Relaxed structures from a DFT study of an adlayer of atomic Al on Al/Rh-terminated RhAl(110)

They can include metastable forms and reference structures, such as a clean host or a free molecule. Learned potentials proposed many of the starting structures, and made any amorphous part.

A slab (Al40Rh32), relaxed in rev-vdW-DF2 with the first 32 atoms held:
72
Lattice="10.3569 0 0 -3.4523 9.7646 0 0 0 22.5" pbc="T T F"
Rh 0.863 1.221 6
Al 3.452 1.221 6
Rh 6.042 1.221 6
Al 8.631 1.221 6
Al 0 3.662 6
Rh 2.589 3.662 6
Al 5.178 3.662 6
Rh 7.768 3.662 6
Rh -0.863 6.103 6
Al 1.726 6.103 6
Rh 4.315 6.103 6
Al 6.905 6.103 6
Al -1.726 8.544 6
Rh 0.863 8.544 6
Al 3.452 8.544 6
Rh 6.042 8.544 6
Al 0 0 8.114
Rh 2.589 0 8.114
Al 5.178 0 8.114
Rh 7.768 0 8.114
Rh -0.863 2.441 8.114
Al 1.726 2.441 8.114
Rh 4.315 2.441 8.114
Al 6.905 2.441 8.114
Al -1.726 4.882 8.114
Rh 0.863 4.882 8.114
Al 3.452 4.882 8.114
Rh 6.042 4.882 8.114
Rh -2.589 7.324 8.114
Al 0 7.324 8.114
Rh 2.589 7.324 8.114
Al 5.179 7.324 8.114
Rh 0.862 1.218 10.231
Rh 6.017 1.233 10.212
Al -0.007 3.643 10.25
Rh 2.596 3.644 10.212
Rh 7.773 3.658 10.214
Rh -0.865 6.103 10.185
Al 1.734 6.097 10.24
Rh 4.315 6.109 10.194
Al 6.892 6.108 10.192
Rh 0.868 8.548 10.218
Al -1.72 8.562 10.234
Al 3.458 8.562 10.241
Rh 6.046 8.551 10.18
Al 3.466 1.21 10.288
Al 8.625 1.217 10.264
Al 5.174 3.648 10.251
Al 1.765 2.366 12.342
Al -1.704 4.929 12.321
Rh 0.85 4.86 12.323
Al 3.492 4.9 12.329
Rh 6.039 4.945 12.301
Al 0.025 7.289 12.32
Rh 2.572 7.297 12.336
Rh 7.681 7.353 12.265
Rh 4.295 9.75 12.264
Al 10.294 0.041 12.42
Al 6.924 2.396 12.362
Rh -0.844 2.482 12.417
Rh 4.339 2.474 12.424
Al 5.108 7.362 12.437
Rh -0.894 9.669 12.392
Al 1.722 9.745 12.493
Al -1.627 8.256 14.345
Al 1.927 6.016 14.361
Al 7.093 5.996 14.389
Al 0.551 3.329 14.547
Al 5.623 3.671 14.519
Al 8.283 3.347 14.614
Al 3.117 3.12 14.651
Al -0.646 5.691 14.949

A slab (Al42Rh32), relaxed in rev-vdW-DF2 with the first 32 atoms held:
74
Lattice="10.3569 0 0 -3.4523 9.7646 0 0 0 22.5" pbc="T T F"
Rh 0.863 1.221 6
Al 3.452 1.221 6
Rh 6.042 1.221 6
Al 8.631 1.221 6
Al 0 3.662 6
Rh 2.589 3.662 6
Al 5.178 3.662 6
Rh 7.768 3.662 6
Rh -0.863 6.103 6
Al 1.726 6.103 6
Rh 4.315 6.103 6
Al 6.905 6.103 6
Al -1.726 8.544 6
Rh 0.863 8.544 6
Al 3.452 8.544 6
Rh 6.042 8.544 6
Al 0 0 8.114
Rh 2.589 0 8.114
Al 5.178 0 8.114
Rh 7.768 0 8.114
Rh -0.863 2.441 8.114
Al 1.726 2.441 8.114
Rh 4.315 2.441 8.114
Al 6.905 2.441 8.114
Al -1.726 4.882 8.114
Rh 0.863 4.882 8.114
Al 3.452 4.882 8.114
Rh 6.042 4.882 8.114
Rh -2.589 7.324 8.114
Al 0 7.324 8.114
Rh 2.589 7.324 8.114
Al 5.179 7.324 8.114
Rh 0.869 1.226 10.201
Rh 6.058 1.207 10.238
Al -0.001 3.673 10.217
Rh 2.589 3.667 10.181
Al 5.19 3.657 10.197
Rh 7.784 3.653 10.22
Rh -0.879 6.117 10.234
Al 1.712 6.11 10.218
Rh 4.307 6.105 10.195
Al 6.913 6.109 10.248
Rh 0.854 8.548 10.231
Rh 6.032 8.541 10.21
Al 3.457 1.204 10.253
Al 8.629 1.212 10.261
Al -1.728 8.545 10.268
Al 3.443 8.551 10.263
Al 0.004 -0.001 12.254
Al 1.793 2.494 12.305
Rh 4.354 2.471 12.32
Rh 6.04 4.847 12.32
Rh 0.857 4.904 12.338
Al 3.465 4.857 12.307
Al 5.109 7.291 12.3
Rh 2.576 0.057 12.413
Al 6.962 2.413 12.362
Rh -0.804 2.466 12.365
Al -1.728 4.89 12.396
Rh 2.543 7.274 12.367
Rh 7.682 7.296 12.421
Al -0.083 7.372 12.394
Al 1.724 9.734 12.414
Rh 4.331 9.739 12.473
Al 3.622 1.339 14.436
Al 5.463 3.556 14.449
Al 1.701 5.999 14.437
Al 0.326 3.603 14.483
Al 6.521 6.056 14.456
Al 1.04 0.887 14.627
Al 8.692 1.676 14.585
Al 3.333 8.229 14.569
Al 6.024 8.697 14.634
Al 6.221 0.997 15.083

A slab (Al42Rh32), relaxed in rev-vdW-DF2 with the first 32 atoms held:
74
Lattice="10.3569 0 0 -3.4523 9.7646 0 0 0 22.5" pbc="T T F"
Rh 0.863 1.221 6
Al 3.452 1.221 6
Rh 6.042 1.221 6
Al 8.631 1.221 6
Al 0 3.662 6
Rh 2.589 3.662 6
Al 5.178 3.662 6
Rh 7.768 3.662 6
Rh -0.863 6.103 6
Al 1.726 6.103 6
Rh 4.315 6.103 6
Al 6.905 6.103 6
Al -1.726 8.544 6
Rh 0.863 8.544 6
Al 3.452 8.544 6
Rh 6.042 8.544 6
Al 0 0 8.114
Rh 2.589 0 8.114
Al 5.178 0 8.114
Rh 7.768 0 8.114
Rh -0.863 2.441 8.114
Al 1.726 2.441 8.114
Rh 4.315 2.441 8.114
Al 6.905 2.441 8.114
Al -1.726 4.882 8.114
Rh 0.863 4.882 8.114
Al 3.452 4.882 8.114
Rh 6.042 4.882 8.114
Rh -2.589 7.324 8.114
Al 0 7.324 8.114
Rh 2.589 7.324 8.114
Al 5.179 7.324 8.114
Rh 0.861 1.222 10.233
Al 3.435 1.208 10.225
Rh 6.041 1.229 10.191
Rh 2.576 3.655 10.187
Al 5.192 3.682 10.214
Rh 7.782 3.662 10.225
Rh -0.865 6.104 10.233
Al 1.708 6.091 10.225
Rh 4.315 6.111 10.191
Rh 0.849 8.538 10.187
Rh 6.056 8.544 10.225
Al 3.466 8.565 10.214
Al 8.64 1.223 10.266
Al 0.003 3.648 10.277
Al 6.914 6.106 10.266
Al -1.723 8.531 10.277
Al 6.884 2.428 12.32
Rh 4.297 2.469 12.277
Al -1.65 4.849 12.345
Al 3.471 4.854 12.288
Al 5.157 7.311 12.32
Rh 2.571 7.351 12.277
Al -3.377 9.731 12.345
Al 1.745 9.736 12.288
Rh 2.655 0.049 12.364
Rh 7.729 0.017 12.369
Rh 9.474 2.386 12.439
Al 1.691 2.474 12.439
Rh 0.929 4.932 12.364
Rh 6.003 4.899 12.369
Rh 7.748 7.268 12.439
Al -0.035 7.357 12.439
Al 3.744 1.125 14.327
Al 2.018 6.007 14.327
Al 5.328 3.475 14.42
Al 3.603 8.358 14.419
Al 9.116 0.749 14.591
Al 7.389 5.631 14.591
Al 8.326 3.209 14.652
Al 6.601 8.091 14.652
Al 6.465 1.109 14.977
Al 4.738 5.992 14.978

A slab (Al42Rh32), relaxed in rev-vdW-DF2 with the first 32 atoms held:
74
Lattice="10.3569 0 0 -3.4523 9.7646 0 0 0 22.5" pbc="T T F"
Rh 0.863 1.221 6
Al 3.452 1.221 6
Rh 6.042 1.221 6
Al 8.631 1.221 6
Al 0 3.662 6
Rh 2.589 3.662 6
Al 5.178 3.662 6
Rh 7.768 3.662 6
Rh -0.863 6.103 6
Al 1.726 6.103 6
Rh 4.315 6.103 6
Al 6.905 6.103 6
Al -1.726 8.544 6
Rh 0.863 8.544 6
Al 3.452 8.544 6
Rh 6.042 8.544 6
Al 0 0 8.114
Rh 2.589 0 8.114
Al 5.178 0 8.114
Rh 7.768 0 8.114
Rh -0.863 2.441 8.114
Al 1.726 2.441 8.114
Rh 4.315 2.441 8.114
Al 6.905 2.441 8.114
Al -1.726 4.882 8.114
Rh 0.863 4.882 8.114
Al 3.452 4.882 8.114
Rh 6.042 4.882 8.114
Rh -2.589 7.324 8.114
Al 0 7.324 8.114
Rh 2.589 7.324 8.114
Al 5.179 7.324 8.114
Rh 0.863 1.22 10.207
Al 3.453 1.222 10.202
Rh 6.052 1.213 10.214
Al 8.631 1.207 10.239
Al 0 3.674 10.238
Rh 2.579 3.67 10.215
Al 5.177 3.66 10.202
Rh 7.768 3.662 10.206
Rh -0.864 6.104 10.248
Al 1.714 6.099 10.237
Rh 4.317 6.103 10.207
Rh 0.862 8.544 10.206
Al 3.465 8.548 10.238
Rh 6.043 8.543 10.25
Al 6.908 6.107 10.258
Al -1.729 8.539 10.258
Rh 2.633 0.06 12.341
Rh -0.862 2.442 12.329
Rh 4.316 2.441 12.326
Al 6.927 2.405 12.337
Al 1.705 2.477 12.338
Rh 6 4.821 12.341
Al 3.411 4.89 12.34
Rh 2.589 7.323 12.327
Al 1.768 9.756 12.338
Al 0.061 0.004 12.359
Al 8.57 4.878 12.357
Al 5.195 7.263 12.359
Al -0.017 7.383 12.357
Rh 0.836 4.901 12.46
Rh -2.589 7.324 12.461
Rh 4.342 9.746 12.464
Al 3.522 1.322 14.431
Al 5.101 3.566 14.431
Al 9.006 1.192 14.492
Al -0.368 3.695 14.49
Al 1.571 6.441 14.488
Al 3.606 8.197 14.49
Al 6.659 5.754 14.575
Al -1.487 8.898 14.575
Al -1.099 6.274 14.888
Al 6.273 8.376 14.892

A slab (Al42Rh32), relaxed in rev-vdW-DF2 with the first 32 atoms held:
74
Lattice="10.3569 0 0 -3.4523 9.7646 0 0 0 22.5" pbc="T T F"
Rh 0.863 1.221 6
Al 3.452 1.221 6
Rh 6.042 1.221 6
Al 8.631 1.221 6
Al 0 3.662 6
Rh 2.589 3.662 6
Al 5.178 3.662 6
Rh 7.768 3.662 6
Rh -0.863 6.103 6
Al 1.726 6.103 6
Rh 4.315 6.103 6
Al 6.905 6.103 6
Al -1.726 8.544 6
Rh 0.863 8.544 6
Al 3.452 8.544 6
Rh 6.042 8.544 6
Al 0 0 8.114
Rh 2.589 0 8.114
Al 5.178 0 8.114
Rh 7.768 0 8.114
Rh -0.863 2.441 8.114
Al 1.726 2.441 8.114
Rh 4.315 2.441 8.114
Al 6.905 2.441 8.114
Al -1.726 4.882 8.114
Rh 0.863 4.882 8.114
Al 3.452 4.882 8.114
Rh 6.042 4.882 8.114
Rh -2.589 7.324 8.114
Al 0 7.324 8.114
Rh 2.589 7.324 8.114
Al 5.179 7.324 8.114
Rh 0.874 1.223 10.189
Rh 6.048 1.209 10.241
Al 5.175 3.649 10.246
Al 0.001 3.661 10.2
Rh 2.591 3.65 10.189
Rh 7.764 3.664 10.206
Rh -0.866 6.106 10.207
Rh 4.299 6.11 10.197
Al 6.904 6.103 10.21
Rh 0.876 8.542 10.241
Al -1.715 8.551 10.246
Rh 6.03 8.557 10.197
Al 3.464 1.213 10.256
Al 8.614 1.216 10.251
Al 1.725 6.12 10.251
Al 3.433 8.558 10.286
Al 0.023 0.05 12.311
Rh -0.814 2.452 12.293
Rh 0.869 4.832 12.293
Al 3.413 4.844 12.311
Rh 6.039 4.922 12.314
Rh 7.729 7.312 12.314
Al 5.136 7.354 12.259
Rh 7.808 0.031 12.435
Al 1.786 2.399 12.423
Rh 4.341 2.472 12.356
Al 6.899 2.464 12.4
Al 8.612 4.896 12.373
Al -0.024 7.321 12.4
Rh 2.574 7.275 12.435
Rh -0.884 9.73 12.356
Al 5.17 0.006 12.493
Al -0.092 3.727 14.401
Al 4.979 3.796 14.413
Al -1.918 8.688 14.413
Al 8.615 1.529 14.478
Al 1.43 6.014 14.478
Al 6.622 6.303 14.455
Al 3.958 6.449 14.668
Al 5.598 8.767 14.668
Al 7.576 3.912 15.038
Al -1.163 6.2 15.038

A slab (Al44Rh32), relaxed in rev-vdW-DF2 with the first 32 atoms held:
76
Lattice="10.3569 0 0 -3.4523 9.7646 0 0 0 22.5" pbc="T T F"
Rh 0.863 1.221 6
Al 3.452 1.221 6
Rh 6.042 1.221 6
Al 8.631 1.221 6
Al 0 3.662 6
Rh 2.589 3.662 6
Al 5.178 3.662 6
Rh 7.768 3.662 6
Rh -0.863 6.103 6
Al 1.726 6.103 6
Rh 4.315 6.103 6
Al 6.905 6.103 6
Al -1.726 8.544 6
Rh 0.863 8.544 6
Al 3.452 8.544 6
Rh 6.042 8.544 6
Al 0 0 8.114
Rh 2.589 0 8.114
Al 5.178 0 8.114
Rh 7.768 0 8.114
Rh -0.863 2.441 8.114
Al 1.726 2.441 8.114
Rh 4.315 2.441 8.114
Al 6.905 2.441 8.114
Al -1.726 4.882 8.114
Rh 0.863 4.882 8.114
Al 3.452 4.882 8.114
Rh 6.042 4.882 8.114
Rh -2.589 7.324 8.114
Al 0 7.324 8.114
Rh 2.589 7.324 8.114
Al 5.179 7.324 8.114
Rh 0.863 1.22 10.214
Al 3.455 1.225 10.225
Rh 6.041 1.22 10.22
Al 8.628 1.216 10.225
Al 0.003 3.666 10.225
Rh 2.589 3.662 10.22
Al 5.175 3.657 10.225
Rh 7.768 3.662 10.215
Rh -0.863 6.103 10.22
Al 1.723 6.098 10.225
Rh 4.316 6.103 10.214
Al 6.908 6.107 10.225
Al -1.729 8.54 10.225
Rh 0.863 8.544 10.215
Al 3.455 8.548 10.225
Rh 6.042 8.544 10.219
Rh 2.589 0 12.32
Rh 7.768 0 12.338
Rh -0.863 2.441 12.32
Rh 4.315 2.441 12.338
Rh 0.863 4.882 12.338
Rh 6.041 4.883 12.32
Rh -2.589 7.324 12.338
Rh 2.589 7.323 12.32
Al 0.006 0.009 12.4
Al 1.72 2.432 12.399
Al 6.911 2.45 12.4
Al 3.458 4.891 12.399
Al 8.624 4.873 12.4
Al 0.006 7.332 12.4
Al 5.172 7.315 12.4
Al 1.72 9.756 12.4
Al 3.389 1.127 14.469
Al 8.696 1.313 14.469
Al -0.065 3.57 14.469
Al 5.245 3.752 14.469
Al 6.84 6.011 14.469
Al 1.791 6.194 14.469
Al 3.387 8.451 14.469
Al -1.661 8.636 14.469
Al 6.043 1.22 14.934
Al 2.591 3.66 14.931
Al -0.863 6.103 14.933
Al 6.041 8.544 14.932

A slab (Al44Rh32), relaxed in rev-vdW-DF2 with the first 32 atoms held:
76
Lattice="10.3569 0 0 -3.4523 9.7646 0 0 0 22.5" pbc="T T F"
Rh 0.863 1.221 6
Al 3.452 1.221 6
Rh 6.042 1.221 6
Al 8.631 1.221 6
Al 0 3.662 6
Rh 2.589 3.662 6
Al 5.178 3.662 6
Rh 7.768 3.662 6
Rh -0.863 6.103 6
Al 1.726 6.103 6
Rh 4.315 6.103 6
Al 6.905 6.103 6
Al -1.726 8.544 6
Rh 0.863 8.544 6
Al 3.452 8.544 6
Rh 6.042 8.544 6
Al 0 0 8.114
Rh 2.589 0 8.114
Al 5.178 0 8.114
Rh 7.768 0 8.114
Rh -0.863 2.441 8.114
Al 1.726 2.441 8.114
Rh 4.315 2.441 8.114
Al 6.905 2.441 8.114
Al -1.726 4.882 8.114
Rh 0.863 4.882 8.114
Al 3.452 4.882 8.114
Rh 6.042 4.882 8.114
Rh -2.589 7.324 8.114
Al 0 7.324 8.114
Rh 2.589 7.324 8.114
Al 5.179 7.324 8.114
Rh 0.867 1.226 10.216
Al 3.455 1.227 10.232
Rh 6.048 1.224 10.228
Al 8.632 1.215 10.234
Al 0.006 3.666 10.233
Rh 2.591 3.664 10.22
Al 5.176 3.653 10.236
Rh 7.772 3.653 10.206
Rh -0.862 6.11 10.228
Al 1.718 6.097 10.234
Rh 4.309 6.094 10.205
Al 6.903 6.108 10.229
Al -1.732 8.543 10.235
Rh 0.853 8.546 10.205
Al 3.457 8.545 10.227
Rh 6.042 8.545 10.208
Rh 6.046 4.865 12.321
Al 8.611 4.9 12.314
Rh 2.571 7.322 12.315
Al 5.152 7.287 12.331
Al 1.751 9.749 12.315
Al 0.022 0.029 12.351
Rh 2.584 0.013 12.355
Rh -0.847 2.439 12.355
Rh 4.324 2.42 12.399
Al 6.931 2.439 12.406
Al 1.743 2.463 12.378
Rh 0.844 4.883 12.401
Al 3.436 4.856 12.4
Al -0.01 7.346 12.406
Rh 7.73 7.354 12.383
Rh 4.356 9.741 12.38
Al 3.625 0.922 14.434
Al -0.339 3.723 14.435
Al 8.714 1.296 14.528
Al 5.184 3.714 14.454
Al 7.039 5.873 14.461
Al 1.788 6.121 14.454
Al -1.673 8.643 14.528
Al 3.204 8.582 14.456
Al 5.992 8.46 14.798
Al 4.392 6.189 15.09
Al 6.124 1.342 15.165
Al -0.76 6.22 15.167

A slab (Al44Rh32), relaxed in rev-vdW-DF2 with the first 32 atoms held:
76
Lattice="10.3569 0 0 -3.4523 9.7646 0 0 0 22.5" pbc="T T F"
Rh 0.863 1.221 6
Al 3.452 1.221 6
Rh 6.042 1.221 6
Al 8.631 1.221 6
Al 0 3.662 6
Rh 2.589 3.662 6
Al 5.178 3.662 6
Rh 7.768 3.662 6
Rh -0.863 6.103 6
Al 1.726 6.103 6
Rh 4.315 6.103 6
Al 6.905 6.103 6
Al -1.726 8.544 6
Rh 0.863 8.544 6
Al 3.452 8.544 6
Rh 6.042 8.544 6
Al 0 0 8.114
Rh 2.589 0 8.114
Al 5.178 0 8.114
Rh 7.768 0 8.114
Rh -0.863 2.441 8.114
Al 1.726 2.441 8.114
Rh 4.315 2.441 8.114
Al 6.905 2.441 8.114
Al -1.726 4.882 8.114
Rh 0.863 4.882 8.114
Al 3.452 4.882 8.114
Rh 6.042 4.882 8.114
Rh -2.589 7.324 8.114
Al 0 7.324 8.114
Rh 2.589 7.324 8.114
Al 5.179 7.324 8.114
Rh 0.869 1.221 10.197
Al 3.456 1.22 10.242
Rh 6.051 1.212 10.223
Al 0.01 3.669 10.219
Rh 2.596 3.656 10.209
Rh 7.766 3.666 10.198
Rh -0.87 6.108 10.209
Al 1.716 6.095 10.219
Rh 4.317 6.098 10.198
Al -1.73 8.544 10.242
Rh 0.857 8.544 10.197
Rh 6.032 8.553 10.223
Al 8.628 1.21 10.26
Al 5.189 3.662 10.264
Al 6.894 6.103 10.263
Al 3.455 8.554 10.26
Al 6.934 2.448 12.308
Rh -0.812 2.463 12.315
Al 3.482 4.861 12.302
Al 8.602 4.903 12.301
Rh 2.538 7.301 12.315
Al 5.149 7.317 12.307
Al 0.009 0.044 12.356
Rh 2.589 0 12.356
Al 1.742 2.444 12.375
Rh 4.317 2.411 12.382
Rh 0.863 4.882 12.362
Rh 6.042 4.883 12.411
Al -0.017 7.32 12.374
Rh -2.591 7.354 12.381
Al 1.716 9.721 12.357
Rh 7.767 0 12.5
Al 3.571 0.899 14.532
Al -0.368 4.064 14.484
Al 2.094 5.701 14.484
Al -1.851 8.868 14.53
Al 8.921 1.533 14.555
Al 3.159 8.232 14.556
Al 4.085 3.522 14.724
Al 6.915 3.836 14.741
Al 5.161 5.929 14.739
Al 7.993 6.241 14.72
Al 6.201 1.19 14.751
Al 5.878 8.576 14.751

A slab (Al46Rh32), relaxed in rev-vdW-DF2 with the first 32 atoms held:
78
Lattice="10.3569 0 0 -3.4523 9.7646 0 0 0 22.5" pbc="T T F"
Rh 0.863 1.221 6
Al 3.452 1.221 6
Rh 6.042 1.221 6
Al 8.631 1.221 6
Al 0 3.662 6
Rh 2.589 3.662 6
Al 5.178 3.662 6
Rh 7.768 3.662 6
Rh -0.863 6.103 6
Al 1.726 6.103 6
Rh 4.315 6.103 6
Al 6.905 6.103 6
Al -1.726 8.544 6
Rh 0.863 8.544 6
Al 3.452 8.544 6
Rh 6.042 8.544 6
Al 0 0 8.114
Rh 2.589 0 8.114
Al 5.178 0 8.114
Rh 7.768 0 8.114
Rh -0.863 2.441 8.114
Al 1.726 2.441 8.114
Rh 4.315 2.441 8.114
Al 6.905 2.441 8.114
Al -1.726 4.882 8.114
Rh 0.863 4.882 8.114
Al 3.452 4.882 8.114
Rh 6.042 4.882 8.114
Rh -2.589 7.324 8.114
Al 0 7.324 8.114
Rh 2.589 7.324 8.114
Al 5.179 7.324 8.114
Rh 0.87 1.223 10.23
Al 3.448 1.195 10.25
Rh 6.04 1.215 10.192
Al 8.639 1.229 10.24
Rh 2.578 3.66 10.215
Al 5.185 3.667 10.213
Rh 7.778 3.666 10.203
Rh -0.856 6.106 10.23
Al 1.722 6.078 10.25
Rh 4.314 6.097 10.192
Al 6.913 6.111 10.241
Rh 0.852 8.542 10.215
Al 3.459 8.549 10.213
Rh 6.052 8.548 10.203
Al 0.008 3.661 10.273
Al -1.718 8.543 10.273
Al 0.039 0.001 12.31
Al 1.781 2.399 12.345
Rh 4.339 2.439 12.306
Al 6.905 2.414 12.314
Al -1.687 4.883 12.31
Rh 6.04 4.882 12.336
Al 0.055 7.282 12.346
Rh 2.613 7.322 12.305
Al 5.178 7.297 12.313
Rh 4.315 9.764 12.335
Rh 9.452 2.456 12.415
Al 3.478 4.85 12.371
Rh 7.725 7.338 12.414
Al 1.752 9.732 12.371
Rh 0.904 4.837 12.503
Rh -0.822 9.719 12.503
Al 5.286 3.569 14.434
Al 3.559 8.452 14.433
Al 8.951 0.895 14.476
Al 3.74 1.278 14.471
Al 7.226 5.778 14.477
Al 2.016 6.158 14.471
Al 0.55 3.195 14.622
Al -1.177 8.077 14.621
Al 8.179 3.331 14.771
Al 6.452 8.213 14.771
Al 1.265 0.671 14.98
Al -0.46 5.553 14.981
Al 6.361 1.141 15.096
Al 4.636 6.023 15.093

A slab (Al46Rh32), relaxed in rev-vdW-DF2 with the first 32 atoms held:
78
Lattice="10.3569 0 0 -3.4523 9.7646 0 0 0 22.5" pbc="T T F"
Rh 0.863 1.221 6
Al 3.452 1.221 6
Rh 6.042 1.221 6
Al 8.631 1.221 6
Al 0 3.662 6
Rh 2.589 3.662 6
Al 5.178 3.662 6
Rh 7.768 3.662 6
Rh -0.863 6.103 6
Al 1.726 6.103 6
Rh 4.315 6.103 6
Al 6.905 6.103 6
Al -1.726 8.544 6
Rh 0.863 8.544 6
Al 3.452 8.544 6
Rh 6.042 8.544 6
Al 0 0 8.114
Rh 2.589 0 8.114
Al 5.178 0 8.114
Rh 7.768 0 8.114
Rh -0.863 2.441 8.114
Al 1.726 2.441 8.114
Rh 4.315 2.441 8.114
Al 6.905 2.441 8.114
Al -1.726 4.882 8.114
Rh 0.863 4.882 8.114
Al 3.452 4.882 8.114
Rh 6.042 4.882 8.114
Rh -2.589 7.324 8.114
Al 0 7.324 8.114
Rh 2.589 7.324 8.114
Al 5.179 7.324 8.114
Rh 0.878 1.21 10.199
Rh 6.035 1.225 10.228
Al 8.623 1.211 10.222
Al 0.006 3.672 10.221
Rh 2.594 3.658 10.206
Rh 7.757 3.669 10.21
Rh -0.87 6.108 10.227
Al 1.718 6.094 10.221
Rh 4.33 6.092 10.199
Rh 6.046 8.541 10.207
Rh 0.852 8.552 10.21
Al 3.458 8.555 10.222
Al 3.459 1.213 10.266
Al 5.188 3.658 10.266
Al 6.911 6.095 10.265
Al -1.717 8.541 10.265
Al 0.034 0.013 12.311
Al 1.728 2.405 12.31
Rh 9.489 2.446 12.287
Al 3.488 4.893 12.31
Rh 2.583 7.327 12.287
Al 5.178 7.287 12.31
Al 6.933 2.412 12.371
Rh 4.285 2.463 12.409
Al -1.691 4.866 12.37
Rh 0.89 4.863 12.384
Al 0.027 7.296 12.37
Rh 7.736 7.346 12.406
Al 1.763 9.748 12.371
Rh 4.344 9.744 12.387
Rh 6.065 4.866 12.461
Rh -0.84 9.748 12.461
Al 8.841 1.237 14.455
Al 0.067 3.458 14.453
Al 1.942 6.107 14.453
Al 3.507 8.34 14.455
Al 3.823 0.946 14.569
Al 5.561 3.404 14.569
Al 7.269 5.839 14.565
Al -1.357 8.289 14.565
Al 2.856 3.473 14.719
Al 6.293 8.366 14.722
Al 1.187 0.994 14.932
Al 4.638 5.873 14.932
Al 6.381 0.98 15.235
Al -0.524 5.865 15.216

A slab (Al46Rh32), relaxed in rev-vdW-DF2 with the first 32 atoms held:
78
Lattice="10.3569 0 0 -3.4523 9.7646 0 0 0 22.5" pbc="T T F"
Rh 0.863 1.221 6
Al 3.452 1.221 6
Rh 6.042 1.221 6
Al 8.631 1.221 6
Al 0 3.662 6
Rh 2.589 3.662 6
Al 5.178 3.662 6
Rh 7.768 3.662 6
Rh -0.863 6.103 6
Al 1.726 6.103 6
Rh 4.315 6.103 6
Al 6.905 6.103 6
Al -1.726 8.544 6
Rh 0.863 8.544 6
Al 3.452 8.544 6
Rh 6.042 8.544 6
Al 0 0 8.114
Rh 2.589 0 8.114
Al 5.178 0 8.114
Rh 7.768 0 8.114
Rh -0.863 2.441 8.114
Al 1.726 2.441 8.114
Rh 4.315 2.441 8.114
Al 6.905 2.441 8.114
Al -1.726 4.882 8.114
Rh 0.863 4.882 8.114
Al 3.452 4.882 8.114
Rh 6.042 4.882 8.114
Rh -2.589 7.324 8.114
Al 0 7.324 8.114
Rh 2.589 7.324 8.114
Al 5.179 7.324 8.114
Rh 0.869 1.227 10.239
Rh 6.038 1.224 10.204
Al 8.648 1.234 10.247
Al 5.165 3.647 10.248
Rh 2.585 3.655 10.239
Rh 7.774 3.656 10.206
Rh -0.856 6.099 10.206
Al 1.719 6.083 10.247
Rh 4.309 6.091 10.191
Al 6.899 6.107 10.205
Rh 0.858 8.546 10.204
Al 3.46 8.539 10.203
Al -1.717 8.562 10.248
Rh 6.051 8.554 10.192
Al 3.455 1.218 10.274
Al 0 3.662 10.277
Al 1.729 2.44 12.322
Al 6.907 2.439 12.326
Al -1.723 4.88 12.306
Rh 6.038 4.903 12.31
Al 0.003 7.322 12.326
Rh 2.613 7.324 12.305
Al 5.181 7.322 12.337
Rh 7.747 7.319 12.31
Rh 4.323 9.743 12.305
Al 1.729 9.763 12.306
Al 0.013 0.011 12.38
Al 3.447 4.867 12.379
Rh 4.352 2.425 12.466
Rh 9.462 2.452 12.474
Rh 0.843 4.909 12.474
Rh -0.836 9.735 12.467
Al 7.045 6.003 14.425
Al 3.333 8.629 14.417
Al 8.586 1.042 14.492
Al 5.231 3.822 14.488
Al 1.879 6.207 14.492
Al -1.859 8.438 14.489
Al 2.896 1.616 14.642
Al 0.573 3.257 14.647
Al 5.689 1.32 14.883
Al 8.141 3.55 14.874
Al -0.633 5.787 14.874
Al 0.653 8.846 14.882
Al 4.397 6.193 15.183
Al 5.984 8.436 15.182

A slab (Al48Rh32), relaxed in rev-vdW-DF2 with the first 32 atoms held:
80
Lattice="10.3569 0 0 -3.4523 9.7646 0 0 0 22.5" pbc="T T F"
Rh 0.863 1.221 6
Al 3.452 1.221 6
Rh 6.042 1.221 6
Al 8.631 1.221 6
Al 0 3.662 6
Rh 2.589 3.662 6
Al 5.178 3.662 6
Rh 7.768 3.662 6
Rh -0.863 6.103 6
Al 1.726 6.103 6
Rh 4.315 6.103 6
Al 6.905 6.103 6
Al -1.726 8.544 6
Rh 0.863 8.544 6
Al 3.452 8.544 6
Rh 6.042 8.544 6
Al 0 0 8.114
Rh 2.589 0 8.114
Al 5.178 0 8.114
Rh 7.768 0 8.114
Rh -0.863 2.441 8.114
Al 1.726 2.441 8.114
Rh 4.315 2.441 8.114
Al 6.905 2.441 8.114
Al -1.726 4.882 8.114
Rh 0.863 4.882 8.114
Al 3.452 4.882 8.114
Rh 6.042 4.882 8.114
Rh -2.589 7.324 8.114
Al 0 7.324 8.114
Rh 2.589 7.324 8.114
Al 5.179 7.324 8.114
Rh 0.862 1.221 10.215
Al 3.457 1.218 10.247
Rh 6.041 1.221 10.215
Al 8.635 1.218 10.246
Al 0.004 3.659 10.247
Rh 2.589 3.662 10.215
Al 5.183 3.659 10.247
Rh 7.767 3.663 10.215
Rh -0.864 6.104 10.215
Al 1.73 6.1 10.247
Rh 4.315 6.104 10.215
Al 6.909 6.1 10.247
Al -1.722 8.541 10.247
Rh 0.862 8.545 10.215
Al 3.456 8.541 10.247
Rh 6.041 8.544 10.215
Al 1.759 2.419 12.298
Al 6.937 2.418 12.298
Al -1.694 4.859 12.299
Al 3.484 4.86 12.299
Al 0.032 7.301 12.299
Al 5.21 7.301 12.299
Al -3.42 9.742 12.298
Al 1.758 9.742 12.298
Rh 2.583 0.005 12.415
Rh 7.761 0.005 12.415
Rh 4.309 2.446 12.415
Rh 9.487 2.446 12.415
Rh 0.857 4.887 12.415
Rh 6.035 4.887 12.415
Rh 2.582 7.328 12.415
Rh 7.761 7.328 12.416
Al 3.987 0.842 14.534
Al 9.165 0.842 14.533
Al 0.535 3.283 14.533
Al 5.713 3.283 14.533
Al 2.261 5.725 14.534
Al 7.44 5.724 14.534
Al -1.19 8.165 14.534
Al 3.988 8.166 14.534
Al 1.435 0.815 14.913
Al 6.614 0.815 14.913
Al 3.161 3.256 14.914
Al 8.34 3.256 14.914
Al -0.29 5.698 14.915
Al 4.888 5.698 14.914
Al 1.436 8.139 14.914
Al 6.614 8.139 14.914
